Relaxed surfaces of CrB2 (P63/mmc)

Miller indices refer to the conventional cell with roughly a = 2.9 Å, c = 12.8 Å. A slab's termination, or an adsorbate's site, needn't be the most stable one. Unless it was free, the lattice is the bulk crystal's, which may come from another functional.

A (11-26) slab (80 B and 40 Cr atoms), relaxed in r2SCAN:
120
Lattice="5.0324 0 0 0 15.4274 0 0 0 26.6178" pbc="T T F"
Cr 1.703 0.401 7.69
Cr 0.813 8.114 7.69
B 0.009 6.23 7.821
B 1.657 6.228 7.819
B 0.859 13.941 7.819
B 2.508 13.944 7.821
B 3.346 1.651 8.355
Cr 0.847 4.195 8.377
B 4.203 9.364 8.355
Cr 1.669 11.909 8.377
B 0.029 2.011 8.5
B 2.487 9.725 8.5
B 1.768 2.234 8.681
Cr 3.348 7.378 8.675
B 0.748 9.948 8.681
Cr 4.201 15.091 8.675
B 2.524 5.368 8.939
B 5.024 13.082 8.939
B 4.193 5.358 8.952
B 3.355 13.072 8.952
Cr 3.371 3.409 9.548
Cr 4.178 11.123 9.548
B 0.864 0.837 9.6
B 1.652 8.551 9.6
Cr 0.827 6.579 9.928
Cr 1.689 14.293 9.928
B 4.191 1.372 9.974
B 3.358 9.086 9.974
B 1.697 4.643 10.297
B 5.024 4.647 10.296
B 0.819 12.357 10.297
B 2.525 12.361 10.296
B 3.349 0.047 10.744
Cr 0.831 2.634 10.691
B 4.199 7.761 10.744
Cr 1.686 10.348 10.691
B 1.691 0.591 11.119
Cr 3.361 5.783 11.088
B 0.825 8.305 11.119
Cr 4.188 13.497 11.088
B 2.519 3.805 11.501
B 4.203 3.817 11.51
B 3.346 11.531 11.51
B 5.03 11.518 11.501
Cr 3.363 1.803 11.919
B 1.682 6.974 11.938
Cr 4.185 9.517 11.919
B 0.834 14.688 11.938
Cr 0.847 4.964 12.302
B 3.351 7.493 12.295
Cr 1.669 12.678 12.302
B 4.198 15.207 12.295
B 0.006 2.978 12.707
B 1.685 2.982 12.712
B 0.831 10.696 12.712
B 2.511 10.692 12.707
Cr 0.843 0.984 13.122
B 4.193 6.161 13.125
Cr 1.673 8.698 13.122
B 3.355 13.875 13.125
Cr 3.359 4.144 13.499
B 0.839 6.681 13.496
Cr 4.189 11.858 13.499
B 1.677 14.395 13.496
B 2.522 2.15 13.914
B 4.201 2.146 13.909
B 3.347 9.859 13.909
B 5.027 9.864 13.914
Cr 3.363 0.164 14.318
B 1.682 5.348 14.325
Cr 4.186 7.878 14.318
B 0.834 13.062 14.325
Cr 0.847 3.325 14.701
B 3.35 5.868 14.682
Cr 1.669 11.039 14.701
B 4.199 13.581 14.682
B 0.003 1.324 15.12
B 1.686 1.311 15.111
B 0.83 9.025 15.111
B 2.514 9.037 15.12
B 4.208 4.537 15.501
Cr 1.672 7.058 15.532
B 3.341 12.251 15.501
Cr 0.844 14.772 15.532
Cr 3.347 2.494 15.93
B 0.833 5.081 15.876
Cr 4.202 10.208 15.93
B 1.683 12.795 15.876
B 2.507 0.481 16.324
B 4.213 0.485 16.324
B 0.009 8.195 16.324
B 3.335 8.199 16.324
B 1.675 3.756 16.647
B 0.842 11.47 16.647
Cr 4.205 6.262 16.692
Cr 3.343 13.976 16.692
B 3.38 4.292 17.021
B 4.168 12.005 17.021
Cr 0.855 1.719 17.072
Cr 1.662 9.433 17.072
B 0.84 7.484 17.668
B 2.508 7.474 17.681
B 0.008 15.188 17.681
B 1.677 15.197 17.668
B 4.284 2.894 17.939
Cr 1.685 5.464 17.946
B 3.264 10.608 17.939
Cr 0.831 13.178 17.946
B 2.545 3.117 18.121
B 5.003 10.831 18.121
Cr 3.363 0.933 18.244
Cr 4.185 8.647 18.244
B 0.829 3.478 18.265
B 1.687 11.191 18.265
B 3.375 6.615 18.802
B 5.024 6.612 18.8
B 2.525 14.326 18.8
B 4.173 14.328 18.802
Cr 4.22 4.728 18.931
Cr 3.329 12.442 18.931

A (11-28) slab (80 B and 40 Cr atoms), relaxed in r2SCAN with the first 44 atoms held:
120
Lattice="5.0324 0 0 0 17.2325 0 0 0 24.9101" pbc="T T F"
B 2.516 2.172 10.477
B 4.194 2.172 10.477
B 0.838 10.789 10.477
B 2.516 10.789 10.477
Cr 3.355 0.15 10.598
Cr 1.678 8.766 10.598
B 0.839 6.716 10.692
B 4.194 15.332 10.692
B 1.678 5.268 11.336
B 3.355 13.884 11.336
Cr 0.839 3.217 11.43
Cr 4.194 11.833 11.43
B 0 1.195 11.55
B 1.678 1.195 11.55
B 0 9.811 11.55
B 3.354 9.811 11.55
Cr 4.194 7.789 11.67
Cr 0.839 16.405 11.67
B 3.355 5.738 11.764
B 1.678 14.354 11.764
B 4.194 4.291 12.408
B 0.839 12.907 12.408
Cr 3.355 2.24 12.502
Cr 1.678 10.856 12.502
B 2.516 0.217 12.622
B 4.194 0.217 12.622
B 0.838 8.834 12.622
B 2.516 8.834 12.622
Cr 1.678 6.811 12.742
Cr 3.355 15.428 12.742
B 0.839 4.761 12.836
B 4.194 13.377 12.836
B 1.678 3.313 13.48
B 3.355 11.929 13.48
Cr 0.839 1.262 13.575
Cr 4.194 9.879 13.575
B 0 7.856 13.695
B 3.354 7.856 13.695
B 0 16.473 13.695
B 1.678 16.473 13.695
Cr 4.194 5.834 13.815
Cr 0.839 14.45 13.815
B 3.355 3.783 13.909
B 1.678 12.399 13.909
B 0.005 5.107 7.168
B 1.664 5.1 7.163
B 3.368 13.715 7.163
B 5.027 13.722 7.168
Cr 0.841 2.998 7.342
Cr 0.822 6.984 7.28
Cr 4.192 11.614 7.342
Cr 4.21 15.6 7.28
B 2.524 4.072 8.139
B 4.185 4.064 8.143
B 4.21 8.13 8.116
B 0.847 12.68 8.143
B 2.509 12.688 8.139
B 0.822 16.746 8.116
Cr 3.355 6.122 8.16
Cr 1.677 14.738 8.16
B 2.49 8.502 8.32
B 2.543 17.118 8.319
B 4.283 0.078 8.491
Cr 3.368 2.041 8.527
B 0.75 8.695 8.491
Cr 1.665 10.657 8.528
B 1.667 7.157 9.231
B 3.366 15.773 9.231
Cr 0.822 5.139 9.294
Cr 4.211 13.755 9.294
B 1.69 3.127 9.356
B 5.019 3.143 9.363
B 3.342 11.743 9.356
B 0.014 11.759 9.363
Cr 0.857 1.072 9.551
Cr 4.175 9.688 9.552
B 3.369 7.632 9.677
B 1.664 16.248 9.677
Cr 3.357 4.2 10.343
B 4.207 6.204 10.267
Cr 1.676 12.816 10.344
B 0.825 14.82 10.267
B 4.197 2.363 14.594
B 0.835 10.979 14.594
Cr 3.36 0.282 14.66
Cr 1.672 8.899 14.66
B 0.828 6.853 14.779
B 2.533 6.854 14.779
B 2.499 15.47 14.779
B 4.204 15.47 14.779
Cr 1.696 4.884 14.863
Cr 3.337 13.501 14.863
B 0.828 2.84 14.973
B 4.204 11.457 14.973
B 1.693 1.426 15.518
B 3.34 10.042 15.518
Cr 4.197 7.971 15.683
Cr 0.836 16.588 15.683
Cr 4.179 3.968 15.954
B 0.006 5.932 16.014
B 3.363 5.965 16.014
Cr 0.853 12.584 15.954
B 5.026 14.548 16.014
B 1.669 14.581 16.014
B 3.406 1.892 16.08
B 1.627 10.508 16.08
B 4.25 0.463 16.786
Cr 1.667 7.034 16.765
B 0.783 9.08 16.786
Cr 3.365 15.65 16.765
B 2.523 0.585 16.885
Cr 1.732 2.93 16.949
B 2.509 9.202 16.885
Cr 3.301 11.546 16.949
B 0.827 0.928 17.04
B 0.863 4.861 16.968
B 2.507 4.887 16.958
B 4.206 9.544 17.04
B 2.525 13.503 16.958
B 4.169 13.477 16.968

A (10-16) slab (64 B and 32 Cr atoms), relaxed in r2SCAN:
96
Lattice="2.9021 0 0 0 19.7517 0 0 0 26.7181" pbc="T T F"
Cr 0 17.183 7.012
B 0 14.831 7.101
B 1.451 15.565 7.386
Cr 0 7.884 7.63
B 0 5.529 7.665
B 1.451 11.197 7.717
Cr 1.451 13.432 7.729
B 0 10.365 7.812
B 1.451 6.272 7.936
B 0 0.773 8.201
Cr 1.451 4.124 8.272
B 1.451 1.556 8.51
B 0 2.505 8.605
B 1.451 16.848 8.628
Cr 1.451 19.091 8.819
B 1.451 7.51 9.231
Cr 1.451 9.751 9.207
B 0 17.462 9.248
B 1.451 12.047 9.271
B 0 13.08 9.335
Cr 0 15.3 9.287
Cr 0 5.994 9.85
B 0 8.146 9.835
B 1.451 2.781 9.903
Cr 0 1.175 10.419
B 1.451 4.434 10.419
B 0 18.701 10.414
B 0 9.468 10.89
Cr 0 11.69 10.911
B 0 13.948 10.876
B 1.451 14.981 10.925
Cr 1.451 17.172 10.903
B 1.451 19.353 10.959
B 1.451 10.122 11.426
B 0 4.661 11.452
Cr 1.451 7.927 11.451
B 1.451 0.881 12.049
Cr 1.451 3.084 12.041
B 0 6.347 12.039
B 1.451 11.405 12.522
Cr 1.451 13.61 12.523
B 1.451 15.835 12.502
B 0 1.532 12.574
B 0 16.88 12.569
Cr 0 19.096 12.57
B 1.451 6.591 13.065
Cr 0 9.846 13.062
B 0 12.054 13.058
B 0 2.814 13.659
Cr 0 5.022 13.654
B 1.451 8.277 13.652
B 0 13.336 14.142
Cr 0 15.524 14.146
B 0 17.739 14.147
Cr 1.451 1.258 14.193
B 1.451 3.463 14.195
B 1.451 18.785 14.214
B 0 8.521 14.677
Cr 1.451 11.784 14.675
B 1.451 13.988 14.667
B 1.451 4.746 15.29
Cr 1.451 6.941 15.266
B 0 10.207 15.265
B 0 0.92 15.84
Cr 0 3.177 15.806
B 0 5.4 15.826
B 1.451 15.267 15.756
Cr 1.451 17.447 15.813
B 1.451 19.638 15.791
B 1.451 10.435 16.297
Cr 0 13.694 16.297
B 0 15.918 16.301
B 1.451 12.088 16.813
B 0 6.722 16.881
Cr 0 8.874 16.867
B 0 1.788 17.381
B 1.451 2.82 17.446
Cr 0 19.319 17.429
Cr 1.451 5.116 17.51
B 1.451 7.358 17.485
B 0 17.158 17.468
Cr 1.451 15.529 17.896
B 0 12.364 18.11
B 1.451 17.772 18.088
B 1.451 13.313 18.205
Cr 1.451 10.744 18.444
B 0 14.096 18.515
B 1.451 8.596 18.78
B 0 4.503 18.905
Cr 1.451 1.435 18.987
B 1.451 3.67 19
Cr 0 6.985 19.086
B 0 9.339 19.051
B 1.451 19.054 19.331
B 0 0.036 19.616
Cr 0 17.435 19.703

A (10-14) slab (48 B and 24 Cr atoms), relaxed in r2SCAN:
72
Lattice="2.9021 0 0 0 16.2329 0 0 0 26.1252" pbc="T T F"
B 0 13.725 7.082
Cr 1.451 12.243 7.461
B 1.451 14.397 7.484
Cr 0 16.008 7.579
B 0 10.739 7.794
B 0 2.117 8.239
B 1.451 2.945 8.31
B 0 6.666 8.396
B 1.451 10.415 8.531
Cr 1.451 5.135 8.756
B 1.451 7.297 8.806
Cr 0 8.874 8.963
B 1.451 15.281 9.053
Cr 0 13.671 9.327
Cr 1.451 1.243 9.499
B 1.451 12.009 9.579
B 0 15.773 9.778
B 1.451 3.46 10.002
B 0 4.455 10.274
B 1.451 8.195 10.381
B 0 12.022 10.624
Cr 0 6.608 10.656
Cr 1.451 10.366 10.885
B 0 0.612 11.082
B 0 8.729 11.068
Cr 1.451 15.229 11.304
Cr 0 2.782 11.54
B 0 13.558 11.544
B 1.451 1.142 11.742
B 0 4.983 11.961
B 1.451 5.979 12.202
B 0 9.771 12.393
Cr 1.451 8.14 12.612
B 1.451 13.593 12.601
Cr 0 11.939 12.853
B 1.451 10.301 13.049
B 1.451 2.18 13.075
Cr 0 0.543 13.272
Cr 1.451 4.342 13.512
B 1.451 15.122 13.523
B 0 2.71 13.731
B 1.451 6.503 13.922
B 0 7.499 14.164
B 1.451 11.34 14.382
Cr 0 9.7 14.585
B 0 15.157 14.581
Cr 1.451 13.485 14.82
B 0 11.869 15.042
B 0 3.752 15.056
Cr 1.451 2.116 15.239
B 0 0.46 15.5
Cr 0 5.874 15.468
B 1.451 4.286 15.743
B 0 8.027 15.851
B 1.451 9.021 16.122
B 0 12.941 16.346
B 1.451 0.473 16.546
Cr 1.451 11.239 16.625
Cr 0 15.043 16.797
B 1.451 13.433 17.071
Cr 0 3.607 17.162
B 1.451 5.185 17.318
Cr 1.451 7.347 17.368
B 1.451 2.067 17.593
B 0 5.816 17.728
B 1.451 9.538 17.815
B 0 10.365 17.885
B 0 1.742 18.33
Cr 0 12.707 18.545
B 1.451 14.318 18.641
Cr 1.451 0.238 18.663
B 0 14.99 19.043

A (10-18) slab (64 B and 32 Cr atoms), relaxed in r2SCAN:
96
Lattice="2.9021 0 0 0 23.8202 0 0 0 25.0429" pbc="T T F"
B 0 21.978 7.24
B 1.451 22.751 7.495
Cr 0 8.428 7.621
Cr 0 13.796 7.589
B 0 6.005 7.765
Cr 1.451 20.674 7.936
B 1.451 5.197 7.951
B 0 11.477 7.964
Cr 1.451 2.703 8.141
B 1.451 12.259 8.181
B 1.451 0.415 8.307
B 0 17.324 8.298
B 1.451 18.143 8.497
B 0 19.091 8.459
B 0 1.157 8.76
Cr 1.451 10.243 8.868
Cr 1.451 15.982 9.105
B 0 7.039 9.188
B 1.451 8.074 9.213
B 1.451 13.715 9.234
Cr 0 22.807 9.224
Cr 0 4.766 9.433
B 1.451 19.567 9.711
B 0 2.537 9.787
B 0 14.421 9.754
B 1.451 21.288 10.001
Cr 0 12.296 10.117
B 1.451 3.237 10.3
Cr 0 18.038 10.439
B 0 10.144 10.504
Cr 1.451 1.063 10.551
B 1.451 9.12 10.609
B 0 15.82 10.727
Cr 1.451 6.889 10.897
B 0 21.674 10.98
B 1.451 4.682 11.163
B 1.451 16.547 11.173
B 0 23.418 11.342
Cr 1.451 14.373 11.437
B 0 5.402 11.603
B 1.451 12.228 11.795
Cr 1.451 20.171 11.786
Cr 0 3.22 11.925
B 0 11.214 11.912
B 1.451 17.976 12.077
Cr 0 9.004 12.256
B 1.451 23.798 12.331
B 0 6.816 12.535
B 0 18.7 12.508
B 1.451 1.718 12.711
Cr 0 16.512 12.787
B 1.451 7.54 12.966
B 0 14.302 13.131
Cr 0 22.296 13.117
B 1.451 13.288 13.248
Cr 1.451 5.345 13.256
B 0 20.114 13.439
Cr 1.451 11.143 13.606
B 0 2.098 13.7
B 1.451 8.969 13.87
B 1.451 20.834 13.88
B 0 3.842 14.062
Cr 1.451 18.627 14.145
B 0 9.696 14.315
B 1.451 16.397 14.433
Cr 1.451 0.633 14.492
B 0 15.373 14.538
Cr 0 7.478 14.603
B 1.451 22.279 14.742
Cr 0 13.221 14.926
B 1.451 4.228 15.042
B 1.451 5.949 15.332
B 0 11.095 15.288
B 0 22.979 15.255
Cr 0 20.751 15.609
Cr 0 2.709 15.819
B 1.451 11.801 15.809
B 1.451 17.442 15.83
Cr 1.451 9.534 15.938
B 0 18.477 15.854
Cr 1.451 15.273 16.175
B 0 0.539 16.283
B 1.451 7.374 16.546
B 0 6.425 16.584
B 1.451 1.281 16.735
B 0 8.192 16.744
B 1.451 13.257 16.862
Cr 1.451 22.813 16.901
Cr 1.451 4.842 17.107
B 0 14.039 17.079
B 1.451 20.319 17.091
B 0 19.511 17.277
Cr 0 17.089 17.421
B 1.451 2.765 17.547
Cr 0 11.72 17.454
B 0 3.538 17.802

A (1 0 -1 10) slab (80 B and 40 Cr atoms, net moment 4 μB), relaxed in r2SCAN:
120
Lattice="2.9021 0 0 0 28.2015 0 0 0 25.6434" pbc="T T F"
B 0 26.672 7.203
Cr 1.451 16.174 7.278
B 1.451 27.493 7.391
Cr 1.451 3.098 7.649
B 1.451 19.847 7.596
B 1.451 21.5 7.76
Cr 1.451 10.908 7.861
B 1.451 13.931 7.884
B 0 14.727 8.017
Cr 1.451 25.476 7.989
B 1.451 0.85 8.064
B 1.451 6.686 8.093
B 1.451 8.391 8.226
B 0 7.45 8.252
B 0 1.636 8.437
Cr 0 18.508 8.53
B 0 22.156 8.578
B 0 23.957 8.817
Cr 0 12.803 8.928
B 0 16.292 8.918
Cr 0 5.37 9.009
Cr 0 27.684 9.06
B 0 3.119 9.322
B 1.451 17.072 9.322
B 1.451 9.594 9.499
B 0 10.661 9.48
Cr 1.451 20.779 9.622
B 1.451 3.872 9.771
B 1.451 24.413 9.751
Cr 1.451 14.978 9.933
B 1.451 26.224 9.96
B 1.451 18.58 10.119
Cr 1.451 1.704 10.216
Cr 1.451 7.461 10.2
B 0 19.345 10.479
B 1.451 5.318 10.65
B 1.451 12.869 10.566
Cr 0 22.994 10.65
B 0 11.85 10.766
B 0 26.704 10.896
B 0 6.081 11.04
Cr 0 17.207 11.029
B 0 0.284 11.109
B 0 20.848 11.25
Cr 0 9.702 11.299
Cr 0 3.93 11.458
B 0 15.106 11.612
B 1.451 21.61 11.597
B 0 7.564 11.806
B 1.451 14.097 11.834
Cr 1.451 25.272 11.819
B 1.451 0.745 12.072
Cr 1.451 19.466 12.135
B 1.451 8.305 12.195
B 1.451 2.511 12.338
B 1.451 23.136 12.303
Cr 1.451 11.924 12.428
Cr 1.451 6.157 12.684
B 1.451 17.343 12.715
B 0 23.881 12.684
B 0 16.332 12.928
B 1.451 9.794 12.96
Cr 0 27.517 12.96
Cr 0 21.751 13.216
B 0 2.962 13.306
B 0 10.539 13.341
B 0 25.37 13.449
Cr 0 14.209 13.508
B 0 4.729 13.572
Cr 0 8.402 13.825
B 0 19.577 13.809
B 1.451 26.111 13.837
B 0 12.065 14.046
B 1.451 18.569 14.031
Cr 1.451 1.543 14.186
Cr 1.451 23.972 14.344
B 1.451 12.826 14.394
B 1.451 5.189 14.534
Cr 1.451 16.468 14.615
B 1.451 27.594 14.604
B 1.451 6.971 14.747
B 1.451 21.825 14.877
B 0 0.155 14.994
Cr 1.451 10.68 14.993
B 0 20.806 15.077
B 1.451 14.329 15.165
Cr 0 3.769 15.428
Cr 0 26.214 15.443
B 0 15.095 15.524
B 0 7.451 15.683
Cr 0 18.697 15.711
B 0 1.601 15.872
B 0 9.262 15.893
Cr 0 12.895 16.021
B 0 24.081 16.144
B 1.451 23.014 16.163
B 1.451 2.354 16.322
B 0 16.603 16.321
Cr 1.451 0.103 16.634
Cr 1.451 5.991 16.583
B 1.451 17.383 16.726
Cr 1.451 20.871 16.715
B 1.451 9.717 16.827
B 1.451 11.519 17.065
Cr 1.451 15.167 17.113
B 1.451 3.838 17.207
B 0 25.283 17.418
B 1.451 26.225 17.392
B 0 4.624 17.58
B 1.451 18.948 17.626
B 0 26.989 17.55
Cr 0 8.199 17.654
B 0 19.743 17.76
Cr 0 22.766 17.783
B 0 12.174 17.883
Cr 0 2.375 17.995
B 0 13.828 18.048
B 0 6.182 18.253
B 1.451 7.003 18.44
Cr 0 17.501 18.365
